Relaxed structures from a DFT study of these cases:
- F in place of one Si atom in the top plane of the Si-terminated C49-TiSi2(021) surface; axes a < c < b
- F in place of one Si atom 0.3 Å below the Si-terminated C49-TiSi2(021) surface; axes a < c < b
- F in place of one Si atom 5.1 Å below the Si-terminated C49-TiSi2(021) surface; axes a < c < b
- F in place of one Si atom 5.4 Å below the Si-terminated C49-TiSi2(021) surface; axes a < c < b

They can include metastable forms, forms that only their symmetry keeps from distorting, and reference structures, such as a clean host or a free molecule. Many lattices were held, and may come from another functional. Learned potentials proposed many of the starting structures, and made any amorphous part.

A slab (1 F, 47 Si and 24 Ti atoms), relaxed in rev-vdW-DF2 with the first 24 atoms held:
72
Lattice="9.3262 0 0 -3.2944 8.7249 0 0 0 25.3" pbc="T T F"
Si 5.663 0.383 5.5
Si 7.674 3.291 5.5
Si 0.358 6.2 5.5
Si 3.088 2.163 5.871
Si 5.099 5.072 5.871
Si -2.217 7.98 5.871
Ti 8.273 0.728 6.526
Ti 0.958 3.636 6.526
Ti 2.968 6.545 6.526
Ti 5.544 2.615 6.798
Ti -1.771 5.523 6.798
Ti 0.239 8.431 6.798
Si 1.403 1.179 7.454
Si 3.414 4.087 7.454
Si 5.425 6.996 7.454
Si 6.144 0.051 7.824
Si 8.154 2.959 7.824
Si 0.839 5.868 7.824
Si 4.296 1.328 8.66
Si 6.307 4.237 8.66
Si -1.009 7.145 8.66
Si 9.037 0.2 9.031
Si 1.721 3.109 9.031
Si 3.732 6.017 9.031
Ti 6.914 1.667 9.703
Ti -0.401 4.576 9.703
Ti 1.609 7.484 9.699
Ti 2.172 0.648 10.01
Ti 4.188 3.553 10.003
Ti 6.197 6.46 10.003
Si 0.045 2.118 10.638
Si 2.059 5.026 10.634
Si 4.067 7.931 10.634
Si 4.775 0.998 10.986
Si 6.788 3.904 10.988
Si -0.53 6.813 10.986
Si 2.943 2.271 11.859
Si 4.963 5.166 11.858
Si -2.369 8.078 11.858
Si 7.667 1.144 12.229
Si 0.355 4.056 12.229
Si 2.368 6.96 12.232
Ti 0.236 8.434 12.826
Ti 5.549 2.601 12.854
Ti -1.757 5.523 12.854
Ti 2.835 4.51 13.138
Ti 4.825 7.388 13.138
Ti 0.799 1.597 13.154
Si 5.998 0.142 13.83
Si 8 3.066 13.83
Si 0.702 5.972 13.829
Si 3.456 1.893 14.184
Si 5.507 4.79 14.188
Si -1.835 7.731 14.183
Si 8.886 0.251 14.995
Si 1.621 3.232 14.995
Si 3.733 6.016 15.133
Si 0.9 7.974 15.385
Si 6.291 2.07 15.502
Si -0.998 5.017 15.502
Ti 2.071 0.718 15.976
Ti 4.166 3.54 15.958
Ti 6.202 6.485 15.958
Ti -0.505 2.498 16.286
Ti 1.528 5.589 16.361
Ti 3.354 8.23 16.361
Si 4.612 1.092 16.988
Si 6.681 3.978 16.988
Si -0.677 6.933 16.988
Si 9.072 0.033 17.307
Si 1.89 3.135 17.307
F 2.544 6.838 17.645

A slab (1 F, 47 Si and 24 Ti atoms), relaxed in rev-vdW-DF2 with the first 24 atoms held:
72
Lattice="9.3262 0 0 -3.2944 8.7249 0 0 0 25.3" pbc="T T F"
Si 5.663 0.383 5.5
Si 7.674 3.291 5.5
Si 0.358 6.2 5.5
Si 3.088 2.163 5.871
Si 5.099 5.072 5.871
Si -2.217 7.98 5.871
Ti 8.273 0.728 6.526
Ti 0.958 3.636 6.526
Ti 2.968 6.545 6.526
Ti 5.544 2.615 6.798
Ti -1.771 5.523 6.798
Ti 0.239 8.431 6.798
Si 1.403 1.179 7.454
Si 3.414 4.087 7.454
Si 5.425 6.996 7.454
Si 6.144 0.051 7.824
Si 8.154 2.959 7.824
Si 0.839 5.868 7.824
Si 4.296 1.328 8.66
Si 6.307 4.237 8.66
Si -1.009 7.145 8.66
Si 9.037 0.2 9.031
Si 1.721 3.109 9.031
Si 3.732 6.017 9.031
Ti 6.914 1.671 9.698
Ti -0.405 4.578 9.7
Ti 1.606 7.484 9.698
Ti 2.175 0.648 10.01
Ti 4.183 3.553 10.01
Ti 6.193 6.464 10.002
Si 0.049 2.12 10.637
Si 2.055 5.022 10.637
Si 4.063 7.937 10.631
Si 4.782 0.993 10.985
Si 6.79 3.904 10.987
Si -0.527 6.81 10.987
Si 2.968 2.246 11.896
Si 4.964 5.169 11.863
Si -2.356 8.071 11.863
Si 7.665 1.15 12.217
Si 0.354 4.053 12.228
Si 2.359 6.965 12.217
Ti 5.553 2.607 12.84
Ti -1.763 5.517 12.844
Ti 0.249 8.426 12.84
Ti 0.806 1.582 13.139
Ti 2.826 4.504 13.139
Ti 4.823 7.412 13.123
Si 5.989 0.158 13.845
Si 7.986 3.058 13.833
Si 0.687 5.99 13.833
Si 5.493 4.821 14.193
Si -1.843 7.7 14.193
Si 3.535 1.855 14.265
Si 8.89 0.253 14.998
Si 1.647 3.16 14.989
Si 3.631 6.136 14.998
Si 6.26 2.11 15.434
Si 0.964 7.94 15.433
Si -1.038 5.016 15.489
Ti 2.079 0.65 15.973
Ti 4.148 3.643 15.973
Ti 6.12 6.515 16.008
Ti -0.494 2.531 16.265
Ti 1.479 5.385 16.265
Ti 3.385 8.406 16.498
Si 6.692 3.932 17.02
Si -0.587 6.893 17.02
Si 9.158 0.138 17.312
Si 1.934 2.962 17.312
Si 3.833 5.926 17.312
F 5.938 0.198 18.06

A slab (1 F, 47 Si and 24 Ti atoms), relaxed in rev-vdW-DF2 with the first 24 atoms held:
72
Lattice="9.3262 0 0 -3.2944 8.7249 0 0 0 25.3" pbc="T T F"
Si 5.663 0.383 5.5
Si 7.674 3.291 5.5
Si 0.358 6.2 5.5
Si 3.088 2.163 5.871
Si 5.099 5.072 5.871
Si -2.217 7.98 5.871
Ti 8.273 0.728 6.526
Ti 0.958 3.636 6.526
Ti 2.968 6.545 6.526
Ti 5.544 2.615 6.798
Ti -1.771 5.523 6.798
Ti 0.239 8.431 6.798
Si 1.403 1.179 7.454
Si 3.414 4.087 7.454
Si 5.425 6.996 7.454
Si 6.144 0.051 7.824
Si 8.154 2.959 7.824
Si 0.839 5.868 7.824
Si 4.296 1.328 8.66
Si 6.307 4.237 8.66
Si -1.009 7.145 8.66
Si 9.037 0.2 9.031
Si 1.721 3.109 9.031
Si 3.732 6.017 9.031
Ti 6.913 1.669 9.7
Ti -0.403 4.577 9.7
Ti 1.607 7.484 9.701
Ti 2.177 0.648 10.006
Ti 4.183 3.551 10.007
Ti 6.194 6.463 10.006
Si 0.051 2.12 10.635
Si 2.056 5.02 10.637
Si 4.065 7.935 10.629
Si 4.779 0.994 10.984
Si 6.789 3.903 10.986
Si -0.525 6.811 10.985
Si 2.969 2.243 11.897
Si 4.962 5.164 11.862
Si -2.349 8.074 11.862
Si 7.666 1.152 12.217
Si 0.354 4.053 12.236
Si 2.359 6.961 12.22
Ti 5.544 2.611 12.842
Ti -1.757 5.516 12.843
Ti 0.246 8.428 12.848
Ti 0.817 1.587 13.133
Ti 2.825 4.488 13.135
Ti 4.824 7.413 13.12
Si 5.983 0.163 13.816
Si 7.979 3.053 13.829
Si 0.693 5.992 13.843
Si 5.518 4.808 14.191
Si -1.815 7.688 14.191
Si 3.522 1.858 14.273
Si 8.934 0.262 14.965
Si 1.648 3.146 15.022
Si 3.637 6.103 14.963
Si 6.22 2.079 15.492
Si -1.034 5.007 15.478
Si 0.991 7.971 15.5
Ti 2.052 0.629 16.008
Ti 4.15 3.695 15.956
Ti 6.154 6.507 15.994
Ti 3.522 8.318 16.216
Ti -0.572 2.506 16.252
Ti 1.493 5.434 16.28
Si 6.671 3.957 17.011
Si -0.598 6.865 17.02
Si 9.123 0.131 17.295
Si 3.861 5.964 17.289
Si 1.678 3.054 17.362
F 2.832 1.831 17.871

A slab (1 F, 47 Si and 24 Ti atoms), relaxed in rev-vdW-DF2 with the first 24 atoms held:
72
Lattice="9.3262 0 0 -3.2944 8.7249 0 0 0 25.3" pbc="T T F"
Si 5.663 0.383 5.5
Si 7.674 3.291 5.5
Si 0.358 6.2 5.5
Si 3.088 2.163 5.871
Si 5.099 5.072 5.871
Si -2.217 7.98 5.871
Ti 8.273 0.728 6.526
Ti 0.958 3.636 6.526
Ti 2.968 6.545 6.526
Ti 5.544 2.615 6.798
Ti -1.771 5.523 6.798
Ti 0.239 8.431 6.798
Si 1.403 1.179 7.454
Si 3.414 4.087 7.454
Si 5.425 6.996 7.454
Si 6.144 0.051 7.824
Si 8.154 2.959 7.824
Si 0.839 5.868 7.824
Si 4.296 1.328 8.66
Si 6.307 4.237 8.66
Si -1.009 7.145 8.66
Si 9.037 0.2 9.031
Si 1.721 3.109 9.031
Si 3.732 6.017 9.031
Ti 6.917 1.667 9.64
Ti -0.405 4.595 9.686
Ti 1.591 7.472 9.693
Ti 2.188 0.64 9.996
Ti 4.181 3.548 9.993
Ti 6.196 6.45 9.995
Si 0.069 2.123 10.585
Si 2.056 5.021 10.626
Si 4.077 7.977 10.67
Si 4.856 0.966 11.009
Si 6.791 3.875 10.98
Si -0.565 6.823 10.984
Si 2.989 2.235 11.874
Si 4.959 5.141 11.862
Si -2.428 8.104 11.856
Si 0.345 4.046 12.21
Si 2.363 6.971 12.202
F 7.802 1.729 12.751
Ti -1.785 5.51 12.84
Ti 0.208 8.415 12.841
Ti 5.563 2.588 12.87
Ti 0.807 1.608 13.131
Ti 2.813 4.501 13.132
Ti 4.807 7.336 13.158
Si 5.946 0.093 13.836
Si 0.673 5.951 13.816
Si 8.028 3.162 13.909
Si 3.503 1.876 14.216
Si 5.473 4.785 14.202
Si -1.831 7.685 14.203
Si 8.934 0.253 14.997
Si 1.634 3.163 14.988
Si 3.613 6.06 15.006
Si 6.291 2.088 15.453
Si 0.972 7.916 15.451
Si -1.051 5.066 15.561
Ti 2.107 0.675 15.993
Ti 4.133 3.572 16.014
Ti 6.108 6.511 16.01
Ti -0.544 2.507 16.277
Ti 1.463 5.42 16.279
Ti 3.479 8.313 16.296
Si 4.678 1.059 17.027
Si 6.652 3.922 17.049
Si -0.59 6.933 17.077
Si 9.149 0.111 17.318
Si 1.827 3.017 17.31
Si 3.836 5.915 17.323

A slab (1 F, 47 Si and 24 Ti atoms), relaxed in rev-vdW-DF2 with the first 24 atoms held:
72
Lattice="9.3262 0 0 -3.2944 8.7249 0 0 0 25.3" pbc="T T F"
Si 5.663 0.383 5.5
Si 7.674 3.291 5.5
Si 0.358 6.2 5.5
Si 3.088 2.163 5.871
Si 5.099 5.072 5.871
Si -2.217 7.98 5.871
Ti 8.273 0.728 6.526
Ti 0.958 3.636 6.526
Ti 2.968 6.545 6.526
Ti 5.544 2.615 6.798
Ti -1.771 5.523 6.798
Ti 0.239 8.431 6.798
Si 1.403 1.179 7.454
Si 3.414 4.087 7.454
Si 5.425 6.996 7.454
Si 6.144 0.051 7.824
Si 8.154 2.959 7.824
Si 0.839 5.868 7.824
Si 4.296 1.328 8.66
Si 6.307 4.237 8.66
Si -1.009 7.145 8.66
Si 9.037 0.2 9.031
Si 1.721 3.109 9.031
Si 3.732 6.017 9.031
Ti 6.911 1.658 9.647
Ti -0.412 4.565 9.709
Ti 1.595 7.478 9.693
Ti 2.174 0.647 10.012
Ti 4.179 3.551 9.993
Ti 6.206 6.445 9.998
Si 0.09 2.13 10.592
Si 2.054 5.021 10.641
Si 4.059 7.898 10.608
Si 4.858 0.987 11.022
Si 6.782 3.863 10.998
Si -0.52 6.803 10.987
F 8.293 1.395 11.915
Si 2.994 2.246 11.886
Si 4.964 5.144 11.863
Si -2.338 8.056 11.874
Si 0.349 4.045 12.23
Si 2.373 6.996 12.218
Ti -1.78 5.537 12.845
Ti 0.235 8.434 12.843
Ti 5.519 2.643 12.897
Ti 0.836 1.607 13.135
Ti 2.816 4.516 13.141
Ti 4.832 7.357 13.134
Si 6.073 0.206 13.765
Si 0.685 5.979 13.81
Si 7.979 3.137 13.887
Si 3.51 1.887 14.234
Si 5.482 4.817 14.218
Si -1.828 7.712 14.215
Si 8.891 0.3 14.947
Si 1.625 3.179 14.994
Si 3.618 6.102 14.997
Si 1.012 7.95 15.406
Si 6.271 2.103 15.497
Si -1.046 5.042 15.486
Ti 2.101 0.697 15.992
Ti 4.126 3.603 16.013
Ti 6.119 6.536 16.004
Ti -0.538 2.534 16.303
Ti 1.468 5.442 16.269
Ti 3.475 8.343 16.307
Si 6.669 3.986 17.048
Si -0.579 6.954 17.022
Si 4.645 1.037 17.053
Si 9.141 0.139 17.282
Si 1.833 3.045 17.317
Si 3.835 5.943 17.319

A slab (1 F, 47 Si and 24 Ti atoms), relaxed in rev-vdW-DF2 with the first 24 atoms held:
72
Lattice="9.3262 0 0 -3.2944 8.7249 0 0 0 25.3" pbc="T T F"
Si 5.663 0.383 5.5
Si 7.674 3.291 5.5
Si 0.358 6.2 5.5
Si 3.088 2.163 5.871
Si 5.099 5.072 5.871
Si -2.217 7.98 5.871
Ti 8.273 0.728 6.526
Ti 0.958 3.636 6.526
Ti 2.968 6.545 6.526
Ti 5.544 2.615 6.798
Ti -1.771 5.523 6.798
Ti 0.239 8.431 6.798
Si 1.403 1.179 7.454
Si 3.414 4.087 7.454
Si 5.425 6.996 7.454
Si 6.144 0.051 7.824
Si 8.154 2.959 7.824
Si 0.839 5.868 7.824
Si 4.296 1.328 8.66
Si 6.307 4.237 8.66
Si -1.009 7.145 8.66
Si 9.037 0.2 9.031
Si 1.721 3.109 9.031
Si 3.732 6.017 9.031
Ti 6.887 1.686 9.673
Ti -0.394 4.586 9.705
Ti 1.602 7.473 9.705
Ti 2.187 0.648 9.972
Ti 4.181 3.557 10.021
Ti 6.198 6.45 9.972
Si 0.034 2.103 10.618
Si 2.055 5.027 10.633
Si 4.077 7.95 10.618
Si 4.78 0.99 10.986
Si 6.794 3.903 10.986
Si -0.658 6.902 10.989
Si 2.927 2.199 11.877
Si 5.008 5.21 11.878
Si 7.605 1.19 12.196
Si 0.355 4.04 12.215
Si 2.378 6.965 12.215
F -2.693 8.309 12.303
Ti 5.538 2.619 12.845
Ti -1.729 5.489 12.871
Ti 0.286 8.403 12.871
Ti 0.753 1.525 13.117
Ti 2.854 4.474 13.126
Ti 4.871 7.481 13.117
Si 6.016 0.144 13.813
Si 8.022 3.045 13.813
Si 0.732 5.941 13.809
Si 3.513 1.86 14.224
Si 5.533 4.781 14.225
Si -1.609 7.559 14.405
Si 1.643 3.143 14.98
Si 3.672 6.077 14.979
Si 9.039 0.199 15.069
Si 6.3 2.091 15.489
Si -0.997 4.988 15.475
Si 1.013 7.896 15.475
Ti 2.153 0.69 16.045
Ti 4.138 3.586 15.993
Ti 6.146 6.467 16.045
Ti -0.514 2.503 16.268
Ti 1.503 5.408 16.261
Ti 3.509 8.321 16.268
Si 4.702 1.022 17.043
Si 6.736 3.964 17.043
Si -0.61 6.868 17.039
Si 1.855 3.03 17.313
Si 3.852 5.919 17.313
Si 9.155 0.118 17.379

A slab (1 F, 47 Si and 24 Ti atoms), relaxed in rev-vdW-DF2 with the first 24 atoms held:
72
Lattice="9.3262 0 0 -3.2944 8.7249 0 0 0 25.3" pbc="T T F"
Si 5.663 0.383 5.5
Si 7.674 3.291 5.5
Si 0.358 6.2 5.5
Si 3.088 2.163 5.871
Si 5.099 5.072 5.871
Si -2.217 7.98 5.871
Ti 8.273 0.728 6.526
Ti 0.958 3.636 6.526
Ti 2.968 6.545 6.526
Ti 5.544 2.615 6.798
Ti -1.771 5.523 6.798
Ti 0.239 8.431 6.798
Si 1.403 1.179 7.454
Si 3.414 4.087 7.454
Si 5.425 6.996 7.454
Si 6.144 0.051 7.824
Si 8.154 2.959 7.824
Si 0.839 5.868 7.824
Si 4.296 1.328 8.66
Si 6.307 4.237 8.66
Si -1.009 7.145 8.66
Si 9.037 0.2 9.031
Si 1.721 3.109 9.031
Si 3.732 6.017 9.031
Ti 6.898 1.696 9.685
Ti -0.4 4.589 9.705
Ti 1.62 7.478 9.671
Ti 2.204 0.636 9.963
Ti 4.172 3.534 9.996
Ti 6.165 6.481 10.041
Si 0.065 2.076 10.645
Si 2.052 5.02 10.626
Si 4.017 7.957 10.596
Si 4.791 0.992 10.979
Si 6.786 3.917 10.997
Si -0.486 6.88 10.967
Si 2.929 2.198 11.871
Si 4.906 5.1 11.862
F -2.797 7.457 11.926
Si 7.692 1.128 12.206
Si 0.333 4.062 12.222
Si 2.351 6.958 12.211
Ti 5.548 2.593 12.841
Ti -1.761 5.589 12.83
Ti 0.265 8.43 12.845
Ti 2.798 4.472 13.133
Ti 4.799 7.381 13.089
Ti 0.808 1.616 13.169
Si 6.013 0.146 13.803
Si 8.002 3.051 13.802
Si 0.693 5.976 13.807
Si 3.495 1.888 14.225
Si 5.507 4.791 14.189
Si -1.695 7.738 14.3
Si 8.987 0.236 14.963
Si 1.633 3.176 15.009
Si 3.639 6.071 14.977
Si -1.028 5.014 15.439
Si 6.28 2.104 15.473
Si 0.974 7.931 15.484
Ti 4.134 3.606 16.002
Ti 6.156 6.503 15.989
Ti 2.129 0.721 16.087
Ti -0.533 2.518 16.247
Ti 3.503 8.332 16.244
Ti 1.474 5.436 16.267
Si 4.704 1.053 17.04
Si 6.707 3.99 17.009
Si -0.634 6.859 17.028
Si 9.129 0.139 17.304
Si 1.832 3.061 17.334
Si 3.849 5.94 17.299
